Relaxed structures from a DFT study of B on C's site next to N on C's site in SiC (P63mc)

They can include metastable forms and reference structures, such as a clean host or a free molecule. Learned potentials proposed many of the starting structures, and made any amorphous part.

A periodic cell (BC198NSi200, charge +1, net moment 1 μB), relaxed in DD-r2SCAN (15.1% exact exchange):
400
Lattice="15.3472 0 0 -7.6736 13.2911 0 0 0 20.0951" pbc="T T T"
Si 0 0 -0.001
Si 3.068 0.001 -0.001
Si 6.139 0 -0.001
Si 9.209 0 0
Si 12.279 0 -0.001
Si -1.534 2.658 0
Si 1.534 2.659 0.001
Si 4.603 2.659 0
Si 7.674 2.658 0
Si 10.744 2.658 0
Si -3.069 5.317 0
Si -0.001 5.317 -0.001
Si 3.067 5.318 0.001
Si 6.138 5.317 0
Si 9.208 5.317 -0.001
Si -4.605 7.975 -0.001
Si -1.535 7.975 -0.001
Si 1.534 7.975 -0.001
Si 4.603 7.976 0.001
Si 7.673 7.975 -0.001
Si -6.14 10.633 -0.001
Si -3.07 10.633 -0.001
Si 0 10.632 0
Si 3.07 10.633 0
Si 6.139 10.633 -0.001
C 0 0 1.884
C 3.069 0.001 1.884
C 6.138 0 1.884
C 9.209 0 1.884
C 12.279 0 1.883
C -1.534 2.658 1.884
C 1.535 2.658 1.885
C 4.604 2.659 1.885
C 7.673 2.659 1.884
C 10.743 2.658 1.884
C -3.069 5.317 1.883
C -0.001 5.317 1.884
C 3.068 5.317 1.886
C 6.138 5.317 1.885
C 9.208 5.317 1.884
C -4.604 7.975 1.883
C -1.535 7.975 1.883
C 1.534 7.975 1.884
C 4.604 7.975 1.885
C 7.673 7.975 1.884
C -6.139 10.633 1.883
C -3.07 10.633 1.883
C 0 10.633 1.883
C 3.07 10.632 1.884
C 6.139 10.633 1.884
Si 0 1.772 2.511
Si 3.069 1.772 2.511
Si 6.138 1.772 2.508
Si 9.208 1.773 2.51
Si 12.279 1.771 2.509
Si -1.535 4.43 2.51
Si 1.533 4.431 2.511
Si 4.603 4.431 2.509
Si 7.673 4.431 2.508
Si 10.744 4.431 2.509
Si -3.07 7.089 2.51
Si -0.001 7.089 2.51
Si 3.068 7.09 2.511
Si 6.138 7.089 2.511
Si 9.208 7.09 2.508
Si -4.605 9.747 2.51
Si -1.535 9.747 2.51
Si 1.535 9.747 2.51
Si 4.604 9.747 2.511
Si 7.673 9.747 2.511
Si -6.139 12.405 2.511
Si -3.071 12.404 2.508
Si 0 12.404 2.509
Si 3.071 12.405 2.509
Si 6.139 12.405 2.511
C 0.001 1.772 4.402
C 3.071 1.773 4.406
C 6.138 1.772 4.402
C 9.206 1.774 4.404
C 12.279 1.771 4.399
C -1.535 4.43 4.401
C 1.534 4.431 4.402
C 4.603 4.431 4.404
C 7.673 4.431 4.402
C 10.743 4.431 4.399
C -3.07 7.089 4.401
C -0.001 7.089 4.401
C 3.069 7.089 4.402
C 6.139 7.087 4.406
C 9.208 7.091 4.399
C -4.604 9.747 4.401
C -1.535 9.747 4.401
C 1.535 9.747 4.401
C 4.605 9.746 4.402
C 7.674 9.747 4.403
C -6.139 12.405 4.403
C -3.071 12.404 4.399
C 0 12.405 4.399
C 3.071 12.404 4.399
C 6.14 12.404 4.402
Si 0 0 5.021
Si 12.279 -0.001 5.02
Si -1.534 2.658 5.02
Si 1.533 2.659 5.02
Si 4.605 2.659 5.015
Si 7.671 2.66 5.014
Si 10.747 2.658 5.014
Si -3.069 5.317 5.019
Si -0.002 5.318 5.02
Si 3.066 5.319 5.018
Si 6.138 5.316 5.015
Si 9.211 5.32 5.012
Si -4.603 7.975 5.02
Si -1.535 7.975 5.021
Si 1.533 7.976 5.02
Si 4.603 7.976 5.02
Si 7.675 7.975 5.02
Si -6.138 10.633 5.021
Si -3.07 10.632 5.02
Si 0 10.632 5.019
Si 3.07 10.633 5.02
Si 6.139 10.633 5.021
Si -4.604 13.29 5.02
Si -1.537 13.287 5.012
Si 1.537 13.288 5.014
C 0.001 0 6.907
C 3.071 0.002 6.907
C 12.279 -0.001 6.906
C -1.534 2.658 6.906
C 1.536 2.659 6.907
C 4.607 2.662 6.918
C 7.667 2.662 6.918
C 10.747 2.656 6.897
C -3.07 5.317 6.905
C -0.001 5.317 6.906
C 3.067 5.318 6.905
C 6.137 5.313 6.918
C 9.209 5.321 6.896
C -4.604 7.975 6.906
C -1.536 7.975 6.906
C 1.533 7.976 6.906
C 4.604 7.973 6.907
C 7.673 7.973 6.907
C -6.138 10.633 6.907
C -3.07 10.633 6.906
C 0 10.633 6.905
C 3.07 10.632 6.906
C 6.14 10.632 6.907
C -1.538 13.288 6.896
C 1.539 13.289 6.897
Si 1.534 0.886 7.533
Si 4.607 0.881 7.526
Si 7.675 0.87 7.51
Si 10.745 0.885 7.529
Si 13.813 0.886 7.534
Si -0.001 3.546 7.532
Si 3.063 3.55 7.528
Si 6.132 3.548 7.497
Si 12.28 3.545 7.531
Si 9.223 3.551 7.51
Si -1.536 6.204 7.534
Si 1.53 6.206 7.532
Si 4.596 6.206 7.528
Si 7.679 6.203 7.526
Si 10.745 6.204 7.531
Si -3.07 8.861 7.533
Si -0.002 8.862 7.534
Si 3.067 8.861 7.532
Si 6.139 8.861 7.533
Si 9.209 8.86 7.533
Si -4.603 11.518 7.533
Si -1.535 11.516 7.531
Si 1.535 11.517 7.531
Si 4.605 11.518 7.534
Si 7.674 11.519 7.534
C 1.539 0.889 9.425
C 4.62 0.905 9.421
C 7.666 0.88 9.386
C 10.743 0.886 9.422
C 13.815 0.886 9.425
C 0.005 3.547 9.423
C 12.277 3.545 9.422
C 3.086 3.551 9.421
N 6.121 3.555 9.382
C 9.21 3.554 9.386
C -1.538 6.203 9.425
C 1.533 6.204 9.424
C 4.606 6.185 9.421
C 7.666 6.179 9.421
C 10.739 6.201 9.424
C -3.072 8.862 9.425
C -0.002 8.863 9.425
C 3.07 8.856 9.423
C 6.138 8.856 9.425
C 9.205 8.855 9.425
C -4.601 11.524 9.425
C -1.536 11.523 9.424
C 1.534 11.52 9.422
C 4.605 11.517 9.425
C 7.675 11.518 9.425
Si 0.001 0 10.046
Si 3.07 0.004 10.046
Si 6.146 0.002 10.044
Si 9.214 0 10.046
Si 7.697 2.645 9.986
Si -1.532 2.657 10.046
Si 1.534 2.658 10.046
Si 4.588 2.654 10.045
Si 10.746 2.654 10.046
Si -0.004 5.318 10.047
Si 6.135 5.333 10.045
Si 9.211 5.309 10.044
Si 12.276 5.315 10.047
Si -4.605 7.974 10.045
Si -1.537 7.976 10.047
Si 1.531 7.977 10.047
Si 4.604 7.976 10.046
Si 7.67 7.972 10.046
Si -6.139 10.633 10.046
Si -3.069 10.634 10.045
Si 0 10.635 10.047
Si 3.071 10.631 10.046
Si 6.14 10.632 10.046
Si 4.607 13.289 10.047
Si 3.059 5.322 10.051
C 0.004 0 11.93
C 3.072 0.006 11.929
C 6.148 0.008 11.928
B 7.695 2.646 11.89
C -1.524 2.659 11.929
C 1.53 2.663 11.928
C 4.586 2.677 11.915
C 10.78 2.654 11.928
C -0.005 5.32 11.93
C 3.057 5.324 11.931
C 6.113 5.322 11.915
C 9.205 5.305 11.928
C 12.274 5.316 11.931
C -1.538 7.977 11.931
C 1.529 7.978 11.93
C 4.597 7.976 11.928
C 7.67 7.969 11.929
C 10.743 7.972 11.929
C -6.137 10.632 11.93
C -3.067 10.635 11.929
C -0.001 10.637 11.931
C 3.075 10.623 11.929
C 6.141 10.629 11.93
C 1.557 13.261 11.928
C 4.613 13.286 11.93
Si 9.26 1.743 12.573
Si 0 1.771 12.561
Si 3.05 1.776 12.559
Si 6.073 1.778 12.607
Si 12.297 1.768 12.56
Si -1.537 4.43 12.561
Si 1.524 4.435 12.562
Si 4.581 4.444 12.568
Si 10.746 4.419 12.566
Si 7.635 4.484 12.607
Si -3.069 7.086 12.562
Si -0.004 7.091 12.561
Si 3.06 7.096 12.562
Si 6.126 7.103 12.559
Si 9.204 7.093 12.567
Si -4.607 9.748 12.564
Si -1.533 9.748 12.562
Si 1.535 9.749 12.561
Si 4.605 9.747 12.561
Si 7.674 9.748 12.561
Si -6.139 12.405 12.561
Si -3.075 12.406 12.567
Si 0.012 12.408 12.566
Si 3.083 12.39 12.56
Si 6.144 12.402 12.56
C 0.002 1.772 14.449
C 3.069 1.777 14.446
C -1.536 4.43 14.45
C 1.531 4.432 14.45
C -0.002 7.09 14.45
C 3.066 7.091 14.45
C 6.135 7.087 14.446
C -4.604 9.747 14.45
C 1.534 9.748 14.45
C 4.605 9.745 14.449
C 7.674 9.745 14.448
C -6.137 12.405 14.448
C 6.142 12.403 14.449
C 6.119 1.772 14.473
C 9.224 1.763 14.468
C 12.283 1.77 14.45
C 4.599 4.433 14.452
C 7.664 4.447 14.473
C 10.74 4.427 14.453
C -3.07 7.088 14.45
C 9.207 7.088 14.45
C -1.534 9.748 14.45
C -3.069 12.406 14.45
C 0.002 12.409 14.453
C 3.074 12.401 14.45
Si 0.001 0 15.072
Si 3.069 0.002 15.073
Si -1.533 2.658 15.074
Si 1.531 2.661 15.073
Si 4.594 2.665 15.089
Si 7.681 2.654 15.069
Si 10.75 2.653 15.081
Si -3.07 5.315 15.073
Si -0.004 5.318 15.073
Si 3.062 5.321 15.076
Si 6.128 5.322 15.089
Si 9.213 5.318 15.082
Si -4.602 7.974 15.074
Si -1.536 7.975 15.073
Si 1.531 7.977 15.073
Si 4.6 7.976 15.073
Si 7.672 7.974 15.073
Si -6.139 10.633 15.073
Si -3.068 10.631 15.074
Si 0.001 10.634 15.073
Si 3.07 10.632 15.074
Si 6.139 10.632 15.072
Si -1.534 13.286 15.082
Si 1.542 13.288 15.08
Si 4.607 13.289 15.072
C 0.001 0 16.955
C 3.069 0.002 16.954
C 6.139 -0.001 16.96
C 12.279 -0.001 16.955
C -1.534 2.659 16.956
C 1.534 2.659 16.955
C 4.599 2.662 16.964
C 7.673 2.658 16.954
C 10.747 2.658 16.961
C -3.07 5.316 16.956
C -0.001 5.317 16.956
C 3.067 5.318 16.957
C 6.133 5.319 16.964
C 9.209 5.317 16.96
C -4.605 7.975 16.955
C -1.536 7.975 16.955
C 1.533 7.976 16.956
C 4.603 7.974 16.955
C 7.672 7.974 16.954
C -6.139 10.633 16.954
C -3.07 10.634 16.955
C 0 10.633 16.956
C 3.07 10.632 16.956
C 6.139 10.632 16.955
C 1.536 13.288 16.961
Si 1.534 0.887 17.585
Si 4.603 0.887 17.587
Si 7.676 0.885 17.586
Si 10.745 0.885 17.587
Si 13.813 0.886 17.584
Si -0.001 3.545 17.585
Si 3.065 3.547 17.59
Si 6.139 3.544 17.587
Si 9.21 3.543 17.586
Si 12.28 3.545 17.587
Si -1.536 6.203 17.585
Si 1.532 6.204 17.586
Si 4.6 6.205 17.59
Si 7.673 6.203 17.587
Si 10.744 6.203 17.587
Si -3.07 8.861 17.584
Si -0.001 8.861 17.585
Si 3.068 8.861 17.585
Si 6.138 8.861 17.585
Si 9.208 8.861 17.584
Si -4.605 11.52 17.584
Si -1.534 11.518 17.587
Si 1.535 11.517 17.587
Si 4.604 11.519 17.584
Si 7.673 11.519 17.584
C 1.534 0.887 19.474
C 4.603 0.887 19.475
C 7.674 0.886 19.475
C 10.744 0.886 19.475
C 13.813 0.886 19.474
C 0 3.545 19.474
C 3.068 3.546 19.477
C 6.139 3.544 19.476
C 9.208 3.544 19.475
C 12.279 3.545 19.476
C -1.535 6.203 19.474
C 1.534 6.203 19.475
C 4.602 6.203 19.477
C 7.673 6.203 19.475
C 10.743 6.203 19.475
C -3.07 8.861 19.473
C -0.001 8.861 19.474
C 3.069 8.86 19.474
C 6.138 8.861 19.474
C 9.207 8.861 19.473
C -4.605 11.52 19.473
C -1.535 11.519 19.475
C 1.535 11.518 19.476
C 4.604 11.519 19.474
C 7.673 11.519 19.473

A periodic cell (BC198NSi200), relaxed in DD-r2SCAN (15.1% exact exchange):
400
Lattice="15.3472 0 0 -7.6736 13.2911 0 0 0 20.0951" pbc="T T T"
Si 6.137 0 0
Si 9.208 0 -0.001
Si 12.279 0.001 -0.001
Si -1.536 2.659 -0.001
Si 1.534 2.656 0
Si 4.604 2.658 0
Si 7.673 2.658 -0.001
Si 10.743 2.659 -0.001
Si -3.07 5.316 -0.001
Si -0.001 5.316 -0.001
Si 3.068 5.316 -0.001
Si 6.138 5.316 -0.001
Si 9.209 5.318 -0.001
Si -1.537 7.976 0
Si 1.533 7.975 -0.001
Si 7.677 7.98 0.001
Si 10.74 7.976 0.001
Si -3.074 10.635 0.003
Si -0.001 10.634 0
Si 3.068 10.633 -0.001
Si 6.144 10.635 0.001
Si -4.605 13.287 0.003
Si 7.672 13.289 0.001
C -0.015 0.03 1.886
C 3.082 0.029 1.888
C 6.14 0.001 1.885
C 9.209 0.001 1.885
C 12.277 0 1.886
C -1.539 2.666 1.884
C 1.534 2.663 1.885
C 4.608 2.667 1.885
C 7.674 2.659 1.885
C 10.742 2.658 1.885
C -3.065 5.31 1.884
C 0 5.317 1.885
C 3.068 5.317 1.884
C 6.134 5.312 1.886
C 9.207 5.317 1.886
C -4.586 7.948 1.886
C -1.531 7.973 1.885
C 1.534 7.974 1.884
C 4.598 7.972 1.885
C 7.654 7.956 1.905
B -6.14 10.633 1.911
C -3.039 10.63 1.888
C 0.009 10.633 1.885
C 3.062 10.632 1.886
C 6.112 10.626 1.905
Si -0.007 1.782 2.509
Si 3.075 1.781 2.51
Si 6.138 1.773 2.51
Si 9.208 1.773 2.51
Si 12.279 1.774 2.509
Si -1.535 4.431 2.511
Si 1.533 4.431 2.511
Si 4.603 4.43 2.511
Si 7.673 4.431 2.51
Si 10.744 4.431 2.509
Si -3.065 7.078 2.509
Si -0.001 7.088 2.511
Si 3.065 7.087 2.51
Si 6.128 7.078 2.506
Si 9.214 7.094 2.506
Si -4.578 9.731 2.515
Si -1.525 9.748 2.51
Si 1.533 9.746 2.511
Si 4.589 9.744 2.506
Si 7.656 9.737 2.487
Si -6.14 12.437 2.515
Si -3.074 12.403 2.509
Si -0.001 12.405 2.51
Si 3.069 12.405 2.51
Si 6.145 12.408 2.506
C -0.002 1.776 4.404
C 3.068 1.774 4.404
C 6.138 1.773 4.403
C 9.208 1.773 4.402
C 12.281 1.769 4.402
C -1.535 4.431 4.404
C 1.534 4.432 4.403
C 4.605 4.436 4.403
C 7.673 4.434 4.403
C 10.741 4.436 4.402
C -3.068 7.086 4.404
C 0 7.088 4.403
C 3.069 7.089 4.403
C 6.141 7.105 4.403
C 9.201 7.112 4.404
C -4.603 9.733 4.425
C -1.534 9.746 4.404
C 1.539 9.746 4.403
C 4.618 9.741 4.403
N 7.649 9.733 4.436
C -6.151 12.414 4.425
C -3.074 12.403 4.406
C 0 12.405 4.403
C 3.072 12.403 4.403
C 6.155 12.388 4.404
Si 0.003 0.011 5.034
Si 3.068 0.002 5.029
Si 6.136 -0.001 5.022
Si 9.207 0 5.022
Si -1.535 2.66 5.025
Si 1.534 2.66 5.023
Si 4.604 2.659 5.024
Si 7.673 2.658 5.022
Si 10.743 2.659 5.022
Si -3.068 5.317 5.025
Si -0.001 5.317 5.024
Si 3.067 5.316 5.024
Si 6.14 5.317 5.025
Si 9.205 5.321 5.023
Si -4.594 7.973 5.034
Si -1.534 7.974 5.023
Si 1.533 7.974 5.024
Si 4.597 7.971 5.028
Si 7.669 7.96 5.032
Si -6.121 10.644 5.004
Si -3.069 10.632 5.029
Si 0 10.633 5.024
Si 3.07 10.635 5.025
Si 6.123 10.637 5.032
Si 4.606 13.287 5.023
C 3.07 0.002 6.913
C 6.139 0.001 6.908
C 9.209 0 6.907
C 12.279 -0.001 6.907
C 15.343 0.004 6.915
C -1.536 2.659 6.909
C 1.534 2.659 6.909
C 4.604 2.659 6.909
C 7.673 2.659 6.907
C 10.743 2.659 6.907
C -3.07 5.316 6.909
C -0.001 5.317 6.908
C 3.068 5.317 6.908
C 6.138 5.319 6.907
C 9.208 5.319 6.906
C -1.535 7.975 6.909
C 1.534 7.975 6.908
C 4.602 7.974 6.909
C 7.672 7.986 6.898
C 10.744 7.97 6.915
C -3.068 10.634 6.913
C 0 10.633 6.909
C 3.071 10.632 6.907
C 6.147 10.627 6.898
C 9.195 10.626 6.886
Si 1.535 0.889 7.539
Si 4.606 0.887 7.539
Si 7.673 0.887 7.536
Si 10.742 0.887 7.535
Si 13.811 0.889 7.541
Si -0.001 3.545 7.537
Si 3.069 3.544 7.537
Si 6.139 3.544 7.536
Si 9.208 3.544 7.535
Si 12.277 3.545 7.538
Si -1.535 6.203 7.538
Si 1.533 6.202 7.537
Si 4.601 6.201 7.538
Si 7.673 6.201 7.534
Si 10.745 6.2 7.541
Si -3.068 8.861 7.539
Si -0.001 8.861 7.537
Si 3.066 8.86 7.538
Si 6.133 8.858 7.54
Si 9.213 8.86 7.536
Si -4.604 11.52 7.53
Si -1.534 11.521 7.539
Si 1.534 11.52 7.537
Si 4.602 11.521 7.534
Si 7.675 11.524 7.536
C 1.534 0.887 9.427
C 4.605 0.887 9.427
C 7.674 0.887 9.426
C 10.743 0.886 9.425
C 13.811 0.887 9.428
C -0.001 3.545 9.427
C 3.069 3.545 9.427
C 6.139 3.545 9.426
C 9.208 3.545 9.425
C 12.277 3.545 9.427
C -1.535 6.203 9.427
C 1.534 6.203 9.427
C 4.603 6.203 9.426
C 7.673 6.206 9.422
C 10.743 6.202 9.428
C -3.069 8.861 9.427
C 0 8.861 9.427
C 3.069 8.861 9.426
C 6.138 8.861 9.425
C 9.207 8.862 9.423
C -4.609 11.517 9.42
C -1.535 11.52 9.427
C 1.535 11.519 9.426
C 4.606 11.518 9.422
C 7.673 11.519 9.423
Si -0.001 0.002 10.048
Si 3.069 0 10.046
Si 6.139 0.001 10.049
Si 9.208 0.001 10.048
Si 12.277 0.001 10.048
Si -1.536 2.66 10.049
Si 1.534 2.659 10.049
Si 4.604 2.659 10.048
Si 7.673 2.659 10.048
Si 10.743 2.659 10.048
Si -3.069 5.316 10.049
Si -0.001 5.317 10.049
Si 3.068 5.316 10.049
Si 6.138 5.317 10.047
Si 9.208 5.317 10.048
Si -4.604 7.974 10.048
Si -1.535 7.975 10.049
Si 1.533 7.975 10.049
Si 4.602 7.974 10.048
Si 7.674 7.976 10.048
Si -6.14 10.633 10.047
Si -3.07 10.633 10.046
Si 0 10.633 10.048
Si 3.069 10.633 10.047
Si 6.139 10.633 10.048
C -0.001 0 11.93
C 3.069 0 11.929
C 6.139 0.001 11.931
C 9.208 0 11.931
C 12.277 0 11.93
C -1.536 2.659 11.932
C 1.534 2.659 11.931
C 4.604 2.659 11.931
C 7.673 2.659 11.931
C 10.742 2.658 11.931
C -3.07 5.316 11.932
C 0 5.317 11.932
C 3.069 5.317 11.932
C 6.139 5.317 11.93
C 9.207 5.317 11.93
C -4.605 7.975 11.93
C -1.535 7.975 11.931
C 1.534 7.975 11.932
C 4.603 7.975 11.93
C 7.673 7.975 11.929
C -6.14 10.633 11.929
C -3.07 10.634 11.929
C 0 10.634 11.931
C 3.069 10.634 11.93
C 6.138 10.633 11.929
Si 0 1.773 12.56
Si 3.069 1.773 12.559
Si 6.138 1.773 12.561
Si 9.208 1.772 12.561
Si 12.277 1.772 12.56
Si -1.535 4.431 12.561
Si 1.534 4.431 12.561
Si 4.604 4.431 12.56
Si 7.673 4.43 12.561
Si 10.742 4.431 12.56
Si -3.07 7.089 12.56
Si -0.001 7.089 12.561
Si 3.069 7.089 12.561
Si 6.138 7.089 12.559
Si 9.208 7.089 12.56
Si -4.605 9.747 12.559
Si -1.535 9.747 12.559
Si 1.534 9.747 12.56
Si 4.603 9.747 12.559
Si 7.673 9.747 12.56
Si -6.139 12.405 12.559
Si -3.07 12.406 12.56
Si 0 12.406 12.561
Si 3.069 12.405 12.561
Si 6.138 12.406 12.56
C -0.001 1.774 14.447
C 3.069 1.773 14.448
C 6.138 1.773 14.45
C 9.208 1.772 14.45
C 12.277 1.772 14.45
C -1.535 4.431 14.45
C 1.534 4.431 14.45
C 4.604 4.431 14.45
C 7.673 4.431 14.45
C 10.742 4.431 14.45
C -3.069 7.088 14.447
C 3.069 7.089 14.45
C 6.137 7.088 14.448
C 9.207 7.089 14.448
C -4.605 9.747 14.447
C -1.535 9.747 14.448
C 1.535 9.747 14.45
C 4.602 9.746 14.448
C 7.673 9.747 14.447
C -6.139 12.406 14.447
C -3.07 12.405 14.448
C 0 12.405 14.45
C 3.069 12.405 14.45
C 6.138 12.405 14.448
C 0 7.089 14.45
Si 0 0.002 15.069
Si 3.069 0.001 15.07
Si 6.138 0 15.072
Si 9.208 0 15.072
Si 12.277 0 15.072
Si -1.535 2.659 15.071
Si 1.534 2.658 15.071
Si 4.603 2.658 15.071
Si 7.673 2.658 15.072
Si 10.742 2.658 15.072
Si -3.07 5.317 15.071
Si -0.001 5.317 15.072
Si 3.069 5.317 15.072
Si 6.138 5.317 15.072
Si 9.207 5.317 15.072
Si -4.603 7.975 15.069
Si -1.535 7.975 15.071
Si 1.534 7.975 15.072
Si 4.604 7.975 15.071
Si 7.672 7.975 15.069
Si -6.139 10.633 15.071
Si -3.069 10.633 15.07
Si -0.001 10.633 15.071
Si 3.069 10.633 15.072
Si 6.137 10.632 15.069
C -0.001 0.003 16.948
C 3.069 0.003 16.95
C -4.602 7.973 16.948
C 7.67 7.973 16.949
C -3.068 10.632 16.95
C 6.135 10.631 16.949
C 6.138 0 16.955
C 9.208 0 16.955
C 12.277 -0.001 16.955
C -1.535 2.659 16.954
C 1.534 2.659 16.955
C 4.604 2.659 16.955
C 7.673 2.659 16.955
C 10.742 2.658 16.955
C -3.07 5.316 16.954
C -0.001 5.317 16.955
C 3.069 5.317 16.955
C 6.138 5.317 16.956
C 9.207 5.317 16.956
C -1.535 7.975 16.955
C 1.534 7.975 16.955
C 4.603 7.975 16.956
C -6.14 10.633 16.951
C 0 10.633 16.955
C 3.069 10.633 16.956
Si 1.534 0.885 17.584
Si 4.603 0.886 17.584
Si 7.672 0.886 17.584
Si 10.743 0.886 17.584
Si 13.813 0.886 17.583
Si 0 3.544 17.584
Si 3.069 3.544 17.584
Si 6.138 3.544 17.584
Si 9.208 3.545 17.584
Si 12.277 3.545 17.583
Si -1.536 6.203 17.584
Si 1.534 6.203 17.584
Si 4.603 6.203 17.584
Si 7.673 6.205 17.585
Si 10.743 6.204 17.583
Si -3.071 8.862 17.584
Si -0.001 8.861 17.584
Si 3.069 8.861 17.584
Si 6.14 8.862 17.583
Si 9.208 8.856 17.577
Si -4.602 11.521 17.58
Si -1.536 11.519 17.584
Si 1.534 11.519 17.584
Si 4.605 11.518 17.585
Si 7.669 11.522 17.577
C 1.534 0.886 19.474
C 4.604 0.888 19.474
C 7.673 0.887 19.474
C 10.743 0.886 19.475
C 13.811 0.889 19.472
C -0.001 3.545 19.474
C 3.069 3.545 19.474
C 6.139 3.545 19.474
C 9.208 3.545 19.475
C 12.277 3.544 19.472
C -1.535 6.203 19.474
C 1.534 6.203 19.474
C 4.603 6.203 19.474
C 7.671 6.204 19.479
C 10.744 6.201 19.473
C 9.207 8.846 19.452
C -3.071 8.861 19.474
C -0.001 8.861 19.474
C 3.068 8.861 19.474
C 6.138 8.861 19.477
C -4.597 11.524 19.457
C -1.534 11.519 19.473
C 1.535 11.519 19.474
C 4.603 11.517 19.479
C 7.66 11.526 19.452
Si 4.603 7.975 20.093
Si 9.203 10.63 20.083
